Relaxed point defects in In6WO12 (R-3)

Each is one defect in a periodic cell, named by the atoms that it adds and removes. Nearby atoms may have rearranged, and its site needn't be the most stable one. Unless it was free, the lattice is the bulk crystal's, which may come from another functional.

One interstitial Fe atom (FeIn24O48W4, atomic moments summing to 3.9 μB), loosely relaxed in r2SCAN:
77
Lattice="-4.7587 -8.2424 0 4.7587 -8.2424 0 0 -5.4949 11.9346" pbc="T T T"
W 0.001 -16.484 0.005
In 0.862 -13.034 0.2
In -2.201 -10.707 0.216
In 1.341 -9.228 0.215
O 1.984 -11.166 0.55
O -1.133 -12.619 0.552
O -0.845 -9.183 0.569
O 0.931 -15.176 1.059
O -4.086 -9.698 1.061
O 3.16 -8.09 1.059
O -0.961 -6.817 1.869
O 1.653 -5.657 1.895
O -0.656 -3.993 1.863
O 0.805 -12.79 2.444
O 1.164 -9.423 2.446
O -1.954 -10.793 2.457
In -1.37 -12.743 2.832
In 2.23 -11.336 2.844
W 0.006 -5.503 2.812
In -0.805 -8.91 2.855
In 1.316 -14.702 3.188
In -3.868 -10.267 3.187
In 2.553 -8.002 3.185
O -0.884 -14.676 3.546
O 3.632 -9.916 3.543
O -2.734 -8.376 3.539
O 0.643 -7.099 3.953
O -1.676 -5.234 3.953
O 0.966 -4.13 3.99
O -1.092 -12.297 5.015
O 1.668 -11.291 5.031
O -0.586 -9.401 5.017
Fe -0.027 -5.501 5.193
O 1.092 -14.834 5.412
O -3.872 -9.991 5.415
O 2.796 -8.138 5.419
In -0.947 -14.452 5.775
In 3.477 -10.079 5.771
In -2.507 -8.444 5.779
W -0.012 -11.002 6.032
In 2.296 -13.302 6.199
In -3.194 -11.817 6.195
In 0.87 -7.861 6.183
O -2.954 -13.934 6.404
O -1.053 -6.965 6.411
O 3.996 -12.028 6.464
O 0.501 -12.582 7.107
O -1.644 -10.637 7.091
O 1.073 -9.774 7.114
O -0.805 -17.871 7.874
O 1.62 -16.452 7.877
O -0.824 -15.093 7.872
O 2.752 -13.538 8.391
O -3.579 -12.106 8.388
O 0.838 -7.343 8.382
In -2.592 -14.03 8.726
In 3.931 -11.705 8.733
In -1.329 -7.224 8.729
W 0.001 -16.478 8.944
In 0.868 -13.024 9.209
In -2.193 -10.719 9.198
In 1.338 -9.223 9.21
O -1.159 -12.661 9.514
O 2.03 -11.158 9.518
O -0.863 -9.15 9.515
O 0.729 -17.911 9.994
O -1.593 -16.401 10.014
O 0.856 -15.137 10.015
O -3.164 -13.949 10.859
O 4.149 -12.255 10.861
O -0.969 -6.77 10.859
O 0.868 -12.791 11.411
O -1.995 -10.842 11.397
O 1.136 -9.342 11.408
In -1.371 -12.803 11.711
In 2.254 -11.268 11.718
In -0.881 -8.908 11.713

One interstitial Fe atom (FeIn24O48W4, charge +1, atomic moments summing to 2.9 μB), loosely relaxed in r2SCAN:
77
Lattice="-4.7587 -8.2424 0 4.7587 -8.2424 0 0 -5.4949 11.9346" pbc="T T T"
W -4.749 -8.232 0
In 0.868 -13.027 0.199
In -2.192 -10.701 0.214
In 1.353 -9.216 0.208
O 1.996 -11.155 0.547
O -1.127 -12.612 0.552
O -0.839 -9.174 0.561
O 0.934 -15.161 1.056
O -4.071 -9.683 1.057
O 3.165 -8.079 1.052
O -0.962 -6.797 1.874
O 1.662 -5.666 1.912
O -0.63 -3.971 1.873
O 0.818 -12.772 2.446
O 1.166 -9.41 2.447
O -1.941 -10.783 2.461
In -1.357 -12.738 2.812
In 2.246 -11.314 2.813
In -0.806 -8.889 2.822
W 0.013 -5.49 2.805
In 1.321 -14.681 3.172
In -3.857 -10.265 3.175
In 2.551 -7.987 3.171
O -0.885 -14.664 3.556
O 3.644 -9.907 3.555
O -2.722 -8.355 3.553
O 0.615 -7.111 3.981
O -1.669 -5.209 3.971
O 0.981 -4.124 4.014
O -1.033 -12.265 5.001
O 1.612 -11.237 5.003
O -0.596 -9.485 5
Fe -0.031 -5.496 5.182
O 1.09 -14.783 5.412
O -3.827 -9.986 5.421
O 2.79 -8.141 5.418
In -0.947 -14.459 5.764
In 3.516 -10.055 5.763
In -2.537 -8.395 5.763
W 0 -10.986 6.032
In 2.315 -13.298 6.198
In -3.188 -11.809 6.19
In 0.894 -7.834 6.192
O -2.947 -13.917 6.387
O 3.992 -12.013 6.438
O -1.043 -6.99 6.393
O 0.521 -12.489 7.12
O -1.549 -10.707 7.129
O 1.027 -9.793 7.128
O -0.803 -17.86 7.859
O 1.624 -16.454 7.853
O -0.809 -15.073 7.852
O 2.756 -13.531 8.367
O -3.569 -12.088 8.368
O 0.849 -7.339 8.366
In -2.574 -14.022 8.731
In 3.936 -11.685 8.737
In -1.334 -7.227 8.734
W 0.007 -16.468 8.939
In 0.881 -13.018 9.224
In -2.189 -10.72 9.222
In 1.343 -9.209 9.229
O -1.143 -12.651 9.509
O 2.032 -11.147 9.513
O -0.857 -9.148 9.51
O 0.733 -17.895 9.986
O -1.58 -16.385 10.003
O 0.876 -15.134 10
O -3.161 -13.929 10.851
O 4.155 -12.24 10.857
O -0.962 -6.759 10.855
O 0.871 -12.779 11.414
O -1.981 -10.83 11.405
O 1.143 -9.339 11.415
In -1.363 -12.793 11.713
In 2.263 -11.265 11.726
In -0.869 -8.895 11.715

One interstitial Fe atom (FeIn24O48W4, charge +3, atomic moments summing to 4.8 μB), relaxed in r2SCAN:
77
Lattice="-4.7587 -8.2424 0 4.7587 -8.2424 0 0 -5.4949 11.9346" pbc="T T T"
W 0.009 -16.475 0.027
In 0.871 -13.032 0.191
In -2.204 -10.699 0.191
In 1.361 -9.205 0.189
O -1.121 -12.612 0.567
O 1.988 -11.142 0.572
O -0.843 -9.185 0.569
O 0.951 -15.178 1.072
O -4.102 -9.701 1.069
O 3.168 -8.057 1.07
O -0.94 -6.808 1.862
O 1.632 -5.644 1.862
O -0.664 -3.997 1.873
O 0.86 -12.787 2.471
O -1.982 -10.815 2.47
O 1.146 -9.342 2.475
W 0.012 -5.487 2.69
In -1.313 -12.733 2.803
In 2.19 -11.252 2.809
In -0.849 -8.962 2.805
In 1.337 -14.697 3.182
In -3.876 -10.273 3.183
In 2.564 -7.974 3.181
O -0.898 -14.641 3.559
O 3.631 -9.926 3.556
O -2.711 -8.367 3.556
O 0.652 -6.882 4.037
O -1.532 -5.341 4.041
O 0.902 -4.222 4.04
O -1.077 -12.209 5.008
O 1.627 -11.305 5.019
O -0.517 -9.414 5.02
O 1.069 -14.777 5.395
O -3.811 -9.999 5.397
O 2.762 -8.16 5.396
Fe 0.005 -5.483 5.356
In -0.982 -14.478 5.758
In 3.527 -10.088 5.757
In -2.526 -8.372 5.757
W 0.005 -10.981 6.049
In 2.229 -13.277 6.213
In -3.097 -11.753 6.217
In 0.885 -7.906 6.218
O -2.997 -13.889 6.362
O 4.035 -12.125 6.362
O -1.011 -6.913 6.355
O 0.454 -12.489 7.132
O -1.519 -10.622 7.139
O 1.087 -9.839 7.136
O -0.753 -17.907 7.82
O 1.635 -16.418 7.821
O -0.852 -15.097 7.823
O 2.741 -13.505 8.343
O -3.545 -12.086 8.348
O 0.825 -7.35 8.348
In -2.586 -14.048 8.752
In 3.963 -11.693 8.752
In -1.36 -7.2 8.76
W 0.006 -16.476 8.918
In 0.88 -13.007 9.24
In -2.185 -10.721 9.246
In 1.325 -9.212 9.243
O -1.153 -12.66 9.505
O 2.045 -11.144 9.503
O -0.868 -9.135 9.51
O 0.737 -17.889 9.97
O -1.579 -16.4 9.972
O 0.872 -15.138 9.969
O -0.572 -20.472 10.863
O 3.755 -14.98 10.868
O -3.163 -13.975 10.863
O 0.874 -12.775 11.417
O -1.978 -10.833 11.423
O 1.131 -9.337 11.421
In -1.376 -12.817 11.677
In 2.295 -11.265 11.676
In -0.887 -8.864 11.683

One interstitial Fe atom (FeIn24O48W4, charge +4, atomic moments summing to 2 μB), loosely relaxed in HSE06:
77
Lattice="-4.7587 -8.2424 0 4.7587 -8.2424 0 0 -5.4949 11.9346" pbc="T T T"
W -0.001 -16.485 0.047
In 0.866 -13.039 0.194
In -2.208 -10.718 0.194
In 1.349 -9.218 0.192
O -1.117 -12.62 0.586
O 1.976 -11.148 0.59
O -0.85 -9.211 0.583
O 0.905 -15.18 1.092
O -4.084 -9.689 1.086
O 3.167 -8.102 1.089
O -0.953 -6.829 1.854
O 1.627 -5.662 1.868
O -0.67 -4.009 1.889
O 0.879 -12.806 2.501
O -2.015 -10.847 2.498
O 1.13 -9.329 2.501
W 0 -5.514 2.639
In -1.29 -12.737 2.816
In 2.161 -11.237 2.817
In -0.87 -9.006 2.811
In 1.267 -14.728 3.185
In -3.874 -10.223 3.184
In 2.595 -8.019 3.185
O -0.93 -14.65 3.567
O 3.633 -9.957 3.56
O -2.706 -8.356 3.561
O 0.589 -6.849 4.058
O -1.451 -5.335 4.076
O 0.874 -4.331 4.087
O -1.08 -12.232 5.043
O 1.614 -11.292 5.042
O -0.549 -9.428 5.045
Fe 0.004 -5.498 5.216
O 1.069 -14.75 5.376
O -3.793 -10.027 5.374
O 2.734 -8.182 5.379
In -1.009 -14.497 5.753
In 3.547 -10.109 5.751
In -2.539 -8.354 5.751
W -0.005 -10.986 6.073
In 2.248 -13.284 6.242
In 0.877 -7.888 6.239
O -0.967 -6.808 6.234
O -3.113 -13.91 6.26
O 4.088 -12.206 6.274
In -3.126 -11.777 6.26
O 0.501 -12.461 7.157
O -1.53 -10.684 7.163
O 1.021 -9.814 7.157
O -0.721 -17.95 7.792
O 1.647 -16.375 7.79
O -0.907 -15.116 7.794
O 2.758 -13.505 8.356
O -3.553 -12.125 8.369
O 0.786 -7.343 8.355
In -2.606 -14.073 8.789
In 3.97 -11.707 8.785
In -1.375 -7.197 8.806
W -0.001 -16.485 8.906
In 0.886 -12.996 9.247
In 1.293 -9.219 9.249
In -2.179 -10.752 9.256
O -1.154 -12.694 9.514
O 2.054 -11.137 9.515
O -0.894 -9.14 9.529
O 0.736 -17.882 9.938
O -1.58 -16.419 9.936
O 0.85 -15.152 9.938
O 3.751 -14.994 10.901
O -3.173 -13.979 10.892
O 4.174 -12.242 10.891
O 0.884 -12.794 11.422
O -2 -10.856 11.432
O 1.123 -9.332 11.43
In -1.377 -12.846 11.665
In 2.295 -11.264 11.671
In -0.906 -8.878 11.684

One interstitial Fe atom (FeIn24O48W4, charge +3, atomic moments summing to 4.8 μB), relaxed in HSE06:
77
Lattice="-4.7587 -8.2424 0 4.7587 -8.2424 0 0 -5.4949 11.9346" pbc="T T T"
W 0.009 -16.475 0.036
In 0.875 -13.024 0.195
In -2.2 -10.706 0.194
In 1.352 -9.206 0.193
O -1.117 -12.615 0.565
O 1.99 -11.136 0.571
O -0.848 -9.187 0.569
O 0.923 -15.166 1.081
O -4.079 -9.684 1.076
O 3.17 -8.088 1.077
O -0.929 -6.816 1.851
O 1.632 -5.632 1.851
O -0.676 -4.005 1.861
O 0.866 -12.784 2.473
O -1.983 -10.821 2.471
O 1.142 -9.34 2.477
W 0.011 -5.488 2.67
In -1.305 -12.734 2.799
In 2.187 -11.244 2.804
In -0.853 -8.969 2.801
In 1.328 -14.694 3.189
In -3.868 -10.265 3.189
In 2.565 -7.982 3.187
O -0.91 -14.638 3.568
O 3.635 -9.938 3.563
O -2.702 -8.358 3.565
O 0.66 -6.868 4.023
O -1.522 -5.356 4.028
O 0.884 -4.224 4.026
O -1.065 -12.206 5.012
O 1.618 -11.296 5.021
O -0.518 -9.429 5.021
Fe 0.007 -5.483 5.331
O 1.068 -14.762 5.396
O -3.797 -10.005 5.396
O 2.75 -8.17 5.396
In -0.99 -14.496 5.761
In 3.546 -10.086 5.76
In -2.535 -8.358 5.76
W 0.005 -10.98 6.044
In 2.229 -13.272 6.222
In -3.092 -11.754 6.227
In 0.882 -7.91 6.228
O -1.003 -6.92 6.347
O -2.996 -13.881 6.354
O 4.027 -12.13 6.354
O 0.479 -12.469 7.14
O -1.516 -10.649 7.146
O 1.058 -9.826 7.144
O -0.74 -17.913 7.821
O 1.634 -16.403 7.821
O -0.863 -15.105 7.823
O 2.742 -13.509 8.347
O -3.551 -12.084 8.353
O 0.828 -7.346 8.352
In -2.591 -14.044 8.754
In 3.96 -11.699 8.756
In -1.353 -7.198 8.761
W 0.007 -16.475 8.92
In 0.881 -13.001 9.239
In -2.182 -10.725 9.244
In 1.319 -9.212 9.243
O -1.153 -12.666 9.506
O 2.051 -11.139 9.507
O -0.875 -9.132 9.512
O 0.744 -17.881 9.965
O -1.578 -16.409 9.967
O 0.859 -15.135 9.965
O -3.166 -13.948 10.87
O 4.168 -12.245 10.871
O -0.978 -6.747 10.874
O 0.884 -12.78 11.413
O -1.988 -10.839 11.419
O 1.131 -9.328 11.42
In -1.371 -12.82 11.67
In 2.295 -11.259 11.67
In -0.892 -8.867 11.676

One interstitial Fe atom (FeIn24O48W4, charge +2, atomic moments summing to 3.9 μB), loosely relaxed in HSE06:
77
Lattice="-4.7587 -8.2424 0 4.7587 -8.2424 0 0 -5.4949 11.9346" pbc="T T T"
W -0.001 -16.484 0.024
In 0.864 -13.034 0.205
In -2.205 -10.713 0.204
In 1.34 -9.218 0.202
O -1.132 -12.627 0.56
O 1.986 -11.15 0.56
O -0.853 -9.19 0.562
O 0.911 -15.174 1.078
O -4.085 -9.695 1.072
O 3.158 -8.1 1.071
O -0.918 -6.819 1.86
O 1.606 -5.628 1.865
O -0.696 -4.04 1.868
O 0.833 -12.786 2.463
O -1.97 -10.811 2.461
O 1.14 -9.376 2.463
In -1.345 -12.744 2.804
In 2.192 -11.275 2.802
In -0.844 -8.946 2.805
W -0.001 -5.496 2.759
In 1.305 -14.696 3.192
In -3.862 -10.264 3.19
In 2.555 -8.005 3.189
O -0.919 -14.655 3.562
O 3.634 -9.947 3.558
O -2.715 -8.362 3.56
O 0.665 -6.98 4.001
O -1.613 -5.341 4.011
O 0.945 -4.175 4.004
O -1.041 -12.239 5.004
O 1.601 -11.269 5.001
O -0.558 -9.468 5.002
Fe 0.006 -5.497 5.237
O 1.06 -14.787 5.412
O -3.815 -10.009 5.41
O 2.758 -8.174 5.411
In -0.98 -14.494 5.768
In 3.527 -10.086 5.766
In -2.544 -8.389 5.767
W 0.002 -10.99 6.022
In 2.268 -13.314 6.225
In -3.142 -11.789 6.228
In 0.88 -7.868 6.228
O -2.945 -13.898 6.386
O 3.988 -12.081 6.393
O -1.046 -6.991 6.39
O 0.523 -12.468 7.129
O -1.539 -10.704 7.133
O 1.017 -9.8 7.133
O -0.773 -17.902 7.847
O 1.617 -16.444 7.848
O -0.843 -15.102 7.849
O 2.741 -13.536 8.369
O -3.573 -12.094 8.373
O 0.834 -7.345 8.373
In -2.586 -14.039 8.748
In 3.934 -11.71 8.742
In -1.346 -7.226 8.744
W 0 -16.485 8.937
In 0.873 -13.017 9.232
In -2.193 -10.732 9.235
In 1.322 -9.22 9.237
O -1.154 -12.665 9.511
O 2.033 -11.151 9.514
O -0.876 -9.151 9.516
O 0.735 -17.892 9.986
O -1.591 -16.417 9.987
O 0.85 -15.141 9.986
O -3.17 -13.936 10.872
O 4.144 -12.264 10.868
O -0.964 -6.767 10.868
O 0.876 -12.791 11.41
O -2 -10.847 11.413
O 1.125 -9.335 11.417
In -1.367 -12.814 11.689
In 2.267 -11.267 11.692
In -0.893 -8.893 11.693

One interstitial Fe atom (FeIn24O48W4, charge +1, atomic moments summing to 2.9 μB), loosely relaxed in HSE06:
77
Lattice="-4.7587 -8.2424 0 4.7587 -8.2424 0 0 -5.4949 11.9346" pbc="T T T"
W -4.749 -8.234 0.011
In 0.87 -13.02 0.201
In -2.187 -10.703 0.217
In 1.345 -9.218 0.212
O -1.123 -12.608 0.541
O 1.991 -11.152 0.539
O -0.838 -9.177 0.553
O 0.908 -15.152 1.063
O -4.053 -9.668 1.066
O 3.169 -8.107 1.06
O -0.956 -6.811 1.857
O 1.668 -5.639 1.89
O -0.661 -3.984 1.854
O 0.822 -12.771 2.445
O 1.161 -9.404 2.449
O -1.941 -10.788 2.458
In -1.348 -12.74 2.803
In 2.242 -11.308 2.808
In -0.812 -8.891 2.817
W 0.015 -5.488 2.772
In 1.326 -14.679 3.179
In -3.85 -10.268 3.184
In 2.547 -7.989 3.179
O -0.89 -14.663 3.562
O 3.646 -9.918 3.561
O -2.715 -8.353 3.563
O 0.635 -7.072 3.969
O -1.658 -5.245 3.964
O 0.971 -4.133 3.997
O -1.014 -12.263 4.999
O 1.6 -11.229 5.001
O -0.597 -9.494 4.998
Fe -0.026 -5.486 5.226
O 1.086 -14.775 5.419
O -3.817 -9.993 5.425
O 2.778 -8.149 5.42
In -0.955 -14.471 5.762
In 3.53 -10.053 5.761
In -2.541 -8.384 5.763
W -0.001 -10.985 6.013
In 2.304 -13.297 6.209
In -3.183 -11.807 6.203
In 0.896 -7.837 6.211
O -2.926 -13.907 6.407
O -1.039 -7.012 6.411
O 3.964 -12.004 6.452
O 0.549 -12.461 7.123
O -1.55 -10.74 7.126
O 0.994 -9.774 7.127
O -0.795 -17.858 7.86
O 1.624 -16.451 7.854
O -0.809 -15.075 7.853
O 2.753 -13.538 8.371
O -3.577 -12.088 8.374
O 0.853 -7.334 8.377
In -2.573 -14.022 8.738
In 3.932 -11.69 8.738
In -1.332 -7.227 8.738
W 0.007 -16.468 8.939
In 0.885 -13.012 9.224
In -2.189 -10.726 9.219
In 1.336 -9.207 9.23
O -1.14 -12.656 9.511
O 2.035 -11.14 9.512
O -0.865 -9.15 9.51
O 0.736 -17.89 9.979
O -1.579 -16.386 9.995
O 0.872 -15.134 9.993
O -3.164 -13.905 10.858
O 4.134 -12.258 10.861
O -0.936 -6.769 10.859
O 0.886 -12.784 11.406
O -1.996 -10.838 11.394
O 1.142 -9.323 11.408
In -1.354 -12.796 11.702
In 2.265 -11.256 11.711
In -0.881 -8.903 11.701

One interstitial Fe atom (FeIn24O48W4, atomic moments summing to 3.9 μB), loosely relaxed in HSE06:
77
Lattice="-4.7587 -8.2424 0 4.7587 -8.2424 0 0 -5.4949 11.9346" pbc="T T T"
W 0.001 -16.485 0.014
In 0.868 -13.027 0.205
In -2.195 -10.716 0.22
In 1.331 -9.227 0.219
O -1.126 -12.619 0.544
O 1.981 -11.16 0.544
O -0.847 -9.189 0.561
O 0.906 -15.167 1.064
O -4.066 -9.683 1.066
O 3.163 -8.115 1.063
O -0.683 -3.998 1.848
O -0.954 -6.834 1.854
O 1.664 -5.631 1.876
O 0.814 -12.788 2.447
O -1.952 -10.801 2.458
O 1.156 -9.415 2.451
In -1.359 -12.747 2.828
In 2.229 -11.328 2.843
W 0.008 -5.501 2.77
In -0.814 -8.912 2.851
In 1.316 -14.7 3.193
In -3.861 -10.269 3.194
In 2.55 -8.004 3.191
O 3.636 -9.92 3.546
O -2.733 -8.375 3.544
O -0.889 -14.676 3.551
O 0.655 -7.056 3.952
O -1.657 -5.273 3.954
O 0.946 -4.143 3.984
O -1.079 -12.296 5.017
O 1.665 -11.28 5.03
O -0.594 -9.405 5.019
Fe -0.024 -5.491 5.236
O 1.089 -14.825 5.413
O -3.862 -9.996 5.415
O 2.785 -8.142 5.418
In -0.949 -14.457 5.774
In 3.484 -10.077 5.769
In -2.513 -8.436 5.777
W -0.012 -11.001 6.034
In 2.288 -13.3 6.196
In -3.188 -11.812 6.197
In 0.87 -7.867 6.185
O -2.945 -13.926 6.42
O -1.049 -6.976 6.424
O 3.983 -12.027 6.471
O 0.512 -12.564 7.113
O -1.632 -10.659 7.101
O 1.057 -9.773 7.119
O -0.788 -17.875 7.87
O 1.613 -16.439 7.869
O -0.832 -15.101 7.867
O 2.749 -13.542 8.39
O -3.582 -12.103 8.39
O 0.84 -7.343 8.384
In -2.592 -14.028 8.73
In 3.926 -11.71 8.734
In -1.327 -7.225 8.732
W 0 -16.479 8.941
In 0.87 -13.023 9.208
In -2.193 -10.727 9.2
In 1.332 -9.22 9.213
O -1.154 -12.666 9.513
O 2.03 -11.151 9.516
O -0.87 -9.153 9.514
O 0.736 -17.9 9.989
O -1.587 -16.409 10.007
O 0.85 -15.14 10.009
O -3.169 -13.925 10.864
O 4.13 -12.27 10.866
O -0.947 -6.778 10.864
O 0.878 -12.794 11.404
O -2.001 -10.849 11.392
O 1.132 -9.333 11.404
In -1.363 -12.808 11.704
In 2.255 -11.26 11.71
In -0.89 -8.912 11.704

One interstitial Ni atom (In24NiO48W4, charge +2, atomic moments summing to 1.9 μB), loosely relaxed in r2SCAN:
77
Lattice="-4.7587 -8.2424 0 4.7587 -8.2424 0 0 -5.4949 11.9346" pbc="T T T"
W 0.009 -16.47 0.011
In 0.873 -13.029 0.199
In -2.2 -10.707 0.194
In 1.365 -9.203 0.189
O -1.123 -12.62 0.569
O 1.993 -11.143 0.574
O -0.844 -9.181 0.564
O 0.934 -15.173 1.071
O -4.094 -9.705 1.054
O 3.162 -8.062 1.062
O -0.927 -6.8 1.865
O 1.622 -5.639 1.876
O -0.661 -4.003 1.885
O 0.853 -12.784 2.467
O -1.977 -10.809 2.458
O 1.148 -9.346 2.462
In -1.337 -12.737 2.814
In 2.196 -11.259 2.812
In -0.842 -8.939 2.804
W 0.008 -5.487 2.752
In 1.324 -14.692 3.188
In -3.87 -10.267 3.176
In 2.561 -7.977 3.183
O 3.638 -9.917 3.545
O -2.719 -8.363 3.544
O -0.895 -14.65 3.555
O 0.645 -6.931 4.038
O -1.56 -5.324 4.04
O 0.944 -4.211 4.04
O -1.048 -12.241 4.998
O 1.628 -11.261 4.996
O -0.556 -9.447 4.986
Ni 0.007 -5.486 5.325
O 1.077 -14.792 5.403
O -3.82 -10.002 5.396
O 2.773 -8.15 5.403
In -0.958 -14.463 5.767
In 3.518 -10.075 5.758
In -2.526 -8.399 5.763
W 0.009 -10.975 6.041
In 2.3 -13.314 6.194
In -3.152 -11.799 6.189
In 0.888 -7.823 6.202
O -2.949 -13.908 6.406
O 4.019 -12.075 6.4
O -1.046 -6.962 6.4
O 0.506 -12.48 7.111
O -1.536 -10.663 7.118
O 1.046 -9.798 7.12
O -0.773 -17.886 7.837
O 1.626 -16.447 7.842
O -0.825 -15.087 7.845
O 2.746 -13.52 8.356
O -3.56 -12.078 8.358
O 0.837 -7.339 8.368
In -2.582 -14.026 8.733
In 3.944 -11.695 8.729
In -1.344 -7.215 8.741
W 0.007 -16.475 8.928
In 0.878 -13.014 9.217
In -2.192 -10.713 9.224
In 1.333 -9.21 9.23
O -1.148 -12.648 9.498
O 2.036 -11.144 9.498
O -0.863 -9.142 9.509
O 0.739 -17.886 9.991
O -1.583 -16.406 9.991
O 0.863 -15.133 9.988
O -3.164 -13.942 10.858
O 4.165 -12.243 10.854
O -0.995 -6.749 10.867
O 0.87 -12.772 11.409
O -1.974 -10.83 11.42
O 1.13 -9.349 11.421
In -1.361 -12.807 11.684
In 2.281 -11.265 11.691
In -0.88 -8.872 11.698

One interstitial Ni atom (In24NiO48W4, charge +4), relaxed in r2SCAN:
77
Lattice="-4.7587 -8.2424 0 4.7587 -8.2424 0 0 -5.4949 11.9346" pbc="T T T"
W -0.001 -16.486 0.021
In 0.865 -13.046 0.187
In -2.216 -10.713 0.188
In 1.348 -9.211 0.186
O -1.12 -12.624 0.592
O 1.977 -11.142 0.594
O -0.858 -9.203 0.592
O 0.953 -15.196 1.07
O -4.125 -9.717 1.067
O 3.159 -8.052 1.065
O -0.968 -6.817 1.889
O 1.631 -5.678 1.895
O -0.657 -3.989 1.9
O 0.892 -12.814 2.495
O -2.025 -10.85 2.492
O 1.132 -9.31 2.496
W 0.001 -5.497 2.664
In -1.288 -12.737 2.823
In 2.159 -11.231 2.824
In -0.872 -9.003 2.82
In 1.288 -14.739 3.171
In -3.892 -10.237 3.173
In 2.597 -7.996 3.171
O 3.625 -9.933 3.548
O -0.905 -14.654 3.552
O -2.722 -8.376 3.55
O 0.578 -6.84 4.11
O -1.453 -5.323 4.111
O 0.883 -4.32 4.112
O -1.087 -12.248 5.032
O 1.638 -11.305 5.034
O -0.544 -9.421 5.032
Ni 0.002 -5.494 5.264
O 1.073 -14.774 5.373
O -3.812 -10.026 5.375
O 2.742 -8.167 5.375
In -0.995 -14.482 5.744
In 3.524 -10.105 5.744
In -2.529 -8.379 5.745
W 0 -10.988 6.081
In 2.255 -13.299 6.226
In -3.126 -11.786 6.229
In 0.876 -7.882 6.231
O -3.11 -13.925 6.3
O 4.099 -12.215 6.295
O -0.983 -6.827 6.291
O 0.467 -12.492 7.139
O -1.53 -10.647 7.146
O 1.067 -9.835 7.143
O -0.738 -17.951 7.794
O 1.644 -16.39 7.794
O -0.899 -15.11 7.795
O 2.745 -13.499 8.352
O -3.545 -12.114 8.355
O 0.798 -7.361 8.357
In -2.605 -14.068 8.77
In 3.968 -11.709 8.771
In -1.367 -7.197 8.773
W -0.002 -16.485 8.903
In 0.875 -13.002 9.247
In -2.183 -10.742 9.252
In 1.305 -9.227 9.252
O -1.163 -12.68 9.513
O 2.048 -11.15 9.516
O -0.884 -9.139 9.52
O 0.741 -17.883 9.95
O -1.582 -16.427 9.951
O 0.841 -15.145 9.951
O -0.555 -20.465 10.872
O 3.727 -14.976 10.873
O -3.169 -14.01 10.873
O 0.86 -12.783 11.429
O -1.983 -10.841 11.436
O 1.123 -9.352 11.436
In -1.392 -12.836 11.681
In 2.296 -11.279 11.685
In -0.9 -8.865 11.688

One interstitial Ni atom (In24NiO48W4), loosely relaxed in r2SCAN:
77
Lattice="-4.7587 -8.2424 0 4.7587 -8.2424 0 0 -5.4949 11.9346" pbc="T T T"
In 0.874 -13.022 0.208
In -2.201 -10.7 0.203
In 1.351 -9.214 0.231
O -1.128 -12.602 0.528
O 2.022 -11.146 0.572
O -0.844 -9.167 0.552
O 0.951 -15.146 1.04
O -4.04 -9.675 1.052
O 3.195 -8.143 1.072
O -0.892 -6.791 1.917
O 1.69 -5.722 1.897
O -0.501 -3.922 1.888
O 0.805 -12.766 2.424
O -1.974 -10.811 2.428
O 1.141 -9.374 2.457
In -1.38 -12.766 2.789
In 2.227 -11.301 2.827
In -0.865 -8.922 2.769
W 0.048 -5.478 2.925
In -3.902 -10.341 3.148
In 1.296 -14.696 3.156
In 2.569 -7.971 3.175
O -0.854 -14.672 3.549
O 3.623 -9.891 3.546
O -2.784 -8.396 3.52
O -1.701 -5.077 3.811
O 0.739 -7.035 4.045
O 1.064 -4.212 4.025
O -0.896 -12.298 4.916
O -0.674 -9.586 4.863
Ni -0.887 -6.283 4.909
O 1.64 -11.198 5.019
O 1.146 -14.802 5.424
O -3.888 -10.072 5.398
O 2.872 -8.068 5.439
In -0.839 -14.383 5.793
In 3.437 -10.016 5.774
In -2.613 -8.497 5.762
W -0.081 -10.941 5.978
In 2.306 -13.175 6.242
In -3.445 -11.987 6.163
In 1.04 -7.606 6.279
O -1.024 -7.318 6.498
O -2.733 -13.893 6.554
O 3.923 -11.881 6.578
O -1.635 -10.785 7.04
O 0.512 -12.462 7.116
O 0.946 -9.694 7.051
O -0.923 -17.768 7.905
O 1.603 -16.584 7.88
O -0.671 -15.011 7.922
O 2.759 -13.568 8.387
O -3.603 -12.097 8.414
O 0.883 -7.294 8.444
In -1.347 -7.263 8.736
In -2.523 -13.994 8.788
In 3.924 -11.656 8.788
W 0.004 -16.468 8.966
In 0.874 -13.047 9.203
In -2.215 -10.706 9.18
In 1.35 -9.214 9.176
O -1.125 -12.604 9.533
O 2.006 -11.15 9.503
O -0.857 -9.172 9.493
O 0.682 -17.959 10.005
O -1.579 -16.318 10.031
O 0.964 -15.181 10.038
O -0.886 -6.795 10.847
O -3.129 -13.873 10.88
O 4.09 -12.268 10.885
O 0.876 -12.796 11.406
O -1.97 -10.805 11.408
O 1.152 -9.335 11.369
In -1.348 -12.755 11.744
In 2.229 -11.249 11.733
In -0.847 -8.914 11.734
W -4.747 -13.738 11.931
